Relaxed structures from a DFT study of a (110) superlattice of rutile TiO2 and SiO2; 2 and 1 cation planes in turn, stress-free

They can include metastable forms, forms that only their symmetry keeps from distorting, and reference structures, such as a clean host or a free molecule. Many lattices were held, and may come from another functional. Learned potentials proposed many of the starting structures, and made any amorphous part.

A crystal, started in the rutile structure (Ti2SiO6), relaxed in PBEsol with the lattice free:
{"group": "Cmmm", "cell": {"a": 6.359, "b": 19.001, "c": 2.849}, "sites": [["O", "4h", 0.1917, 0, 0.5], ["O", "4i", 0, 0.0937, 0], ["O", "4i", 0, 0.23, 0], ["O", "4i", 0, 0.4402, 0], ["O", "8q", 0.1963, 0.3356, 0.5], ["Si", "2a", 0, 0, 0], ["Si", "2c", 0, 0.5, 0.5], ["Ti", "4i", 0, 0.3358, 0], ["Ti", "4j", 0, 0.163, 0.5]]}

A crystal, started in the rutile structure (Ti2SiO6), relaxed in r2SCAN+rVV10 with the lattice free:
{"group": "Cmcm", "cell": {"a": 18.94, "b": 6.345, "c": 5.707}, "sites": [["O", "4c", 0, 0.3063, 0.75], ["O", "4c", 0, 0.3099, 0.25], ["O", "8e", 0.0597, 0, 0], ["O", "8e", 0.0933, 0.5, 0], ["O", "8e", 0.2299, 0.5, 0], ["O", "8g", 0.1642, 0.1965, 0.75], ["O", "8g", 0.1644, 0.1965, 0.25], ["Si", "4b", 0, 0.5, 0], ["Si", "4c", 0, 0.0036, 0.75], ["Ti", "8e", 0.1641, 0, 0], ["Ti", "8g", 0.1627, 0.4999, 0.25]]}

A crystal, started in the rutile structure (Ti2SiO6), relaxed in LDA with the lattice free:
{"group": "Cmmm", "cell": {"a": 6.304, "b": 18.839, "c": 2.833}, "sites": [["O", "4h", 0.1924, 0, 0.5], ["O", "4i", 0, 0.0937, 0], ["O", "4i", 0, 0.2303, 0], ["O", "4i", 0, 0.44, 0], ["O", "8q", 0.1967, 0.3356, 0.5], ["Si", "2a", 0, 0, 0], ["Si", "2c", 0, 0.5, 0.5], ["Ti", "4i", 0, 0.3358, 0], ["Ti", "4j", 0, 0.1631, 0.5]]}
